Relaxed crystal structures

SO2F2 (P41212), relaxed in r2SCAN+D4:
{"group": "P4_12_12", "cell": {"a": 5.111, "c": 11.218}, "sites": [["S", "4a", 0.0774, 0.0774, 0], ["O", "8b", 0.0063, 0.3303, 0.962], ["F", "8b", 0.0116, 0.1183, 0.4037]]}

SOF2 (P212121), relaxed in r2SCAN+D4:
{"group": "P2_12_12_1", "cell": {"a": 6.6, "b": 9.163, "c": 4.068}, "sites": [["S", "4a", 0.9667, 0.1667, 0.2286], ["O", "4a", 0.0448, 0.2741, 1.0076], ["F", "4a", 0.161, 0.09, 0.386], ["F", "4a", 0.915, 1.0281, 0.0031]]}

S2O3F4 (R3), relaxed in r2SCAN+D4:
{"group": "R3", "cell": {"a": 6.017, "c": 13.024}, "sites": [["S", "3a", 0, 0, 0], ["S", "3a", 0, 0, 0.6057], ["F", "3a", 0, 0, 0.7277], ["O", "9b", 0.4092, 0.2745, 0.9128], ["F", "9b", 0.7507, 0.8411, 0.0621]]}

S2O3F4 (P-1), relaxed in r2SCAN+D4:
{"group": "P-1", "cell": {"a": 5.357, "b": 6.16, "c": 8.594, "alpha": 113.85, "beta": 92.24, "gamma": 98.1}, "sites": [["S", "2i", 0.2626, 0.9032, 0.205], ["S", "2i", 0.7943, 0.273, 0.2395], ["O", "2i", 0.67, 0.1319, 0.3244], ["O", "2i", 1.0521, 0.2394, 0.2084], ["O", "2i", 0.6398, 0.2753, 0.0987], ["F", "2i", -0.0038, 0.743, 0.1365], ["F", "2i", 0.3949, 0.6972, 0.2057], ["F", "2i", 0.2127, 0.9971, 0.3946], ["F", "2i", 0.8244, 0.5402, 0.3795]]}

S2O3Cl4 (P-1), relaxed in r2SCAN+D4:
{"group": "P-1", "cell": {"a": 6.346, "b": 6.677, "c": 9.311, "alpha": 105.33, "beta": 91.06, "gamma": 98.52}, "sites": [["S", "2i", 0.2599, 0.8528, 0.1958], ["S", "2i", 0.77, 0.2153, 0.2251], ["O", "2i", 0.6599, 0.0338, 0.2669], ["O", "2i", -0.0036, 0.2193, 0.2121], ["O", "2i", 0.6579, 0.2682, 0.1057], ["Cl", "2i", 0.9594, 0.717, 0.1318], ["Cl", "2i", 0.4015, 0.6018, 0.1837], ["Cl", "2i", 0.2391, -0.0375, 0.416], ["Cl", "2i", 0.7434, 0.4646, 0.4112]]}

HS2O4F3 (P-1), relaxed in r2SCAN+D4:
{"group": "P-1", "cell": {"a": 5.14, "b": 5.999, "c": 8.96, "alpha": 113.54, "beta": 93.13, "gamma": 97.83}, "sites": [["S", "2i", 0.2517, 0.8907, 0.1947], ["S", "2i", 0.7727, 0.2874, 0.2759], ["O", "2i", 0.64, 0.1003, 0.3286], ["O", "2i", 0.061, 0.3044, 0.303], ["O", "2i", 0.6717, 0.2508, 0.1137], ["O", "2i", 0.7071, 0.5428, 0.3907], ["H", "2i", 0.7843, 0.592, 0.5062], ["F", "2i", -0.0322, 0.7372, 0.1152], ["F", "2i", 0.3852, 0.6631, 0.1564], ["F", "2i", 0.196, -0.0769, 0.3687]]}

S2O3F4 (P-1), relaxed in r2SCAN+D4:
{"group": "P-1", "cell": {"a": 5.103, "b": 6.533, "c": 8.361, "alpha": 113.44, "beta": 92.21, "gamma": 99.87}, "sites": [["S", "2i", 0.2605, 0.8999, 0.2024], ["S", "2i", 0.7317, 0.32, 0.2641], ["O", "2i", 0.6359, 0.15, 0.3342], ["F", "2i", 1.016, 0.2578, 0.2081], ["O", "2i", 0.5855, 0.2743, 0.0977], ["F", "2i", -0.0079, 0.719, 0.1226], ["F", "2i", 0.419, 0.7316, 0.2234], ["F", "2i", 0.1782, 0.9916, 0.3887], ["O", "2i", 0.7956, 0.5497, 0.3904]]}

S3O5F6 (P1), relaxed in r2SCAN+D4:
{"group": "P1", "cell": {"a": 5.287, "b": 6.428, "c": 6.815, "alpha": 71.54, "beta": 102.27, "gamma": 110.4}, "sites": [["S", "1a", 0.1524, 0.6785, 0.0753], ["S", "1a", 0.7796, 0.9414, 0.2341], ["S", "1a", 0.4764, 0.1829, 0.6499], ["O", "1a", 0.5806, 0.7125, 0.2712], ["O", "1a", 1.0338, 0.9473, 0.1803], ["O", "1a", 0.6765, 0.1277, 0.1155], ["O", "1a", 0.425, 0.9423, 0.733], ["O", "1a", 0.3449, 0.3126, 0.6993], ["F", "1a", 0.8682, 0.64, 0.9447], ["F", "1a", 0.2261, 0.5008, 1.0078], ["F", "1a", 0.0532, 0.5151, 0.282], ["F", "1a", 0.8641, 0.9787, 0.4623], ["F", "1a", 0.4509, 0.2313, 0.412], ["F", "1a", 0.7854, 0.298, 0.6783]]}

S3O4F6 (P1), relaxed in r2SCAN+D4:
{"group": "P1", "cell": {"a": 5.572, "b": 6.36, "c": 6.123, "alpha": 73.65, "beta": 96.72, "gamma": 111.96}, "sites": [["S", "1a", 0.1524, 0.6785, 0.0753], ["S", "1a", 0.7546, 0.92, 0.2685], ["S", "1a", 0.4089, 0.1679, 0.5572], ["O", "1a", 0.5582, 0.6936, 0.2582], ["F", "1a", 0.8045, 0.8885, 0.5348], ["O", "1a", 0.6686, 0.1153, 0.1974], ["O", "1a", 0.3378, 0.9222, 0.6672], ["F", "1a", 0.8861, 0.6304, 0.953], ["F", "1a", 0.2126, 0.4941, 0.997], ["F", "1a", 0.0508, 0.5225, 0.3116], ["O", "1a", 1.0055, 0.9585, 0.1873], ["F", "1a", 0.2823, 0.2661, 0.7087], ["F", "1a", 0.6944, 0.2869, 0.6481]]}

S4O5F8 (P1), relaxed in r2SCAN+D4:
{"group": "P1", "cell": {"a": 7.215, "b": 7.708, "c": 4.861, "alpha": 95.38, "beta": 108.74, "gamma": 87.81}, "sites": [["S", "1a", 0, 0, 0], ["S", "1a", 0.3688, 0.216, 0.0506], ["S", "1a", 1.0073, 0.4172, 0.4679], ["S", "1a", 0.4347, 0.8374, 0.588], ["O", "1a", 0.1988, 0.1286, 0.8201], ["O", "1a", 0.3147, 0.3742, 0.1846], ["O", "1a", 0.494, 0.0943, 0.2322], ["O", "1a", 0.9074, 0.2731, 0.2759], ["O", "1a", 0.2542, 0.7996, 0.3592], ["F", "1a", 0.8467, 0.9065, 0.101], ["F", "1a", 0.8431, 0.0881, 0.759], ["F", "1a", 0.0326, 0.8403, 0.8045], ["F", "1a", 0.4863, 0.2735, 0.853], ["F", "1a", 0.8905, 0.4534, 0.6965], ["F", "1a", 0.4444, 0.6997, 0.8176], ["F", "1a", 0.9156, 0.5839, 0.3004], ["F", "1a", 0.6005, 0.7399, 0.4793]]}

S4O5F8 (P1), relaxed in PBE+D3:
{"group": "P1", "cell": {"a": 7.465, "b": 7.922, "c": 5.122, "alpha": 97.01, "beta": 109.2, "gamma": 85.12}, "sites": [["S", "1a", 0, 0, 0], ["S", "1a", 0.3672, 0.2047, 0.0833], ["S", "1a", 0.0175, 0.4082, 0.4859], ["S", "1a", 0.4292, 0.8321, 0.5708], ["O", "1a", 0.2051, 0.1177, 0.8574], ["O", "1a", 0.307, 0.3612, 0.2132], ["O", "1a", 0.4971, 0.0863, 0.2564], ["O", "1a", 0.918, 0.2679, 0.3028], ["O", "1a", 0.2494, 0.8074, 0.3529], ["F", "1a", 0.845, 0.9099, 0.0804], ["F", "1a", 0.8497, 0.0975, 0.7733], ["F", "1a", 0.0337, 0.8435, 0.8019], ["F", "1a", 0.4789, 0.2618, 0.8928], ["F", "1a", 0.8985, 0.4607, 0.7001], ["F", "1a", 0.4356, 0.6964, 0.7868], ["F", "1a", 0.9378, 0.574, 0.3187], ["F", "1a", 0.5862, 0.7245, 0.4557]]}

S2O3F4 (P1), relaxed in r2SCAN+D4:
{"group": "P1", "cell": {"a": 7.379, "b": 7.98, "c": 4.801, "alpha": 91.02, "beta": 108.84, "gamma": 81.87}, "sites": [["S", "1a", 0, 0, 0], ["S", "1a", 0.3414, 0.1611, -0.041], ["S", "1a", 0.0047, 0.4022, 0.3685], ["S", "1a", 0.4782, 0.6949, 0.5064], ["O", "1a", 0.1587, 0.113, 0.7483], ["O", "1a", 0.3143, 0.3287, 0.065], ["O", "1a", 0.4477, 0.0268, 0.1654], ["O", "1a", 0.885, 0.2917, 0.1785], ["O", "1a", 0.2822, 0.7622, 0.4546], ["O", "1a", 0.6357, 0.7733, 0.6736], ["F", "1a", 0.8713, 0.9286, 0.1579], ["F", "1a", 0.8291, 0.0758, 0.7369], ["F", "1a", 0.0491, 0.8322, 0.8594], ["F", "1a", 0.4607, 0.1748, 0.7442], ["F", "1a", 0.8994, 0.4566, 0.6058], ["F", "1a", 0.5071, 0.5122, 0.627], ["F", "1a", 0.9342, 0.5819, 0.1997], ["F", "1a", 0.5049, 0.6472, 0.2083]]}

S4O7F8 (P1), relaxed in r2SCAN+D4:
{"group": "P1", "cell": {"a": 7.044, "b": 8.336, "c": 4.882, "alpha": 93.78, "beta": 105.26, "gamma": 96.28}, "sites": [["S", "1a", 0, 0, 0], ["S", "1a", 0.3705, 0.1546, 0.8531], ["S", "1a", 0.93, 0.4322, 0.4523], ["S", "1a", 0.4134, 0.706, 0.3329], ["O", "1a", 0.1503, 0.1568, 0.7915], ["O", "1a", 0.4816, 0.3109, -0.0562], ["O", "1a", 0.4317, 0.0182, -0.0002], ["O", "1a", 0.9891, 0.3244, 0.2654], ["O", "1a", 0.2234, 0.7543, 0.301], ["O", "1a", 0.5892, 0.7902, 0.5172], ["O", "1a", 0.0591, 0.52, 0.6995], ["F", "1a", 0.8596, 0.8856, 0.1316], ["F", "1a", 0.8245, 0.0767, 0.8258], ["F", "1a", 0.0099, 0.8656, 0.7749], ["F", "1a", 0.3875, 0.1151, 0.5393], ["F", "1a", 0.7516, 0.3455, 0.5338], ["F", "1a", 0.4001, 0.5277, 0.3989], ["F", "1a", 0.8145, 0.5532, 0.2711], ["F", "1a", 0.4452, 0.6747, 0.0359]]}

S2O3F4 (P1), relaxed in r2SCAN+D4:
{"group": "P1", "cell": {"a": 6.912, "b": 8.161, "c": 4.906, "alpha": 93.94, "beta": 103.47, "gamma": 96.62}, "sites": [["S", "1a", 0, 0, 0], ["S", "1a", 0.3617, 0.1442, 0.8047], ["S", "1a", 0.9503, 0.4247, 0.4104], ["S", "1a", 0.4352, 0.7422, 0.3292], ["O", "1a", 0.1365, 0.1334, 0.7353], ["O", "1a", 0.4636, 0.3057, 0.906], ["O", "1a", 0.4266, 0.0039, 0.9428], ["O", "1a", 1.0566, 0.3378, 0.2479], ["O", "1a", 0.2258, 0.7526, 0.2954], ["O", "1a", 0.0369, 0.5141, 0.6742], ["F", "1a", 0.8652, 0.9036, 0.1758], ["F", "1a", 0.8216, 0.0823, 0.8469], ["F", "1a", -0.0222, 0.849, 0.7845], ["F", "1a", 0.3937, 0.1134, 0.4968], ["F", "1a", 0.7675, 0.3047, 0.4371], ["F", "1a", 0.4724, 0.5755, 0.4722], ["F", "1a", 0.8285, 0.5381, 0.2192], ["F", "1a", 0.458, 0.6668, 0.0334]]}

SbSO2F5 (Cc), relaxed in r2SCAN+D4:
{"group": "Cc", "cell": {"a": 7.004, "b": 7.948, "c": 10.697, "beta": 105.52}, "sites": [["Sb", "4a", 0, 0.169, 0], ["S", "4a", 0.3028, 0.1786, 0.8184], ["O", "4a", 0.2574, 0.1107, 0.9381], ["O", "4a", 0.4941, 0.1295, 0.8106], ["F", "4a", 0.7733, 0.2203, 0.0532], ["F", "4a", 0.9103, 0.2794, 0.8399], ["F", "4a", 0.9021, 0.9648, 0.9166], ["F", "4a", 0.1403, 0.3598, 0.0746], ["F", "4a", 0.1143, 1.043, 0.1507]]}
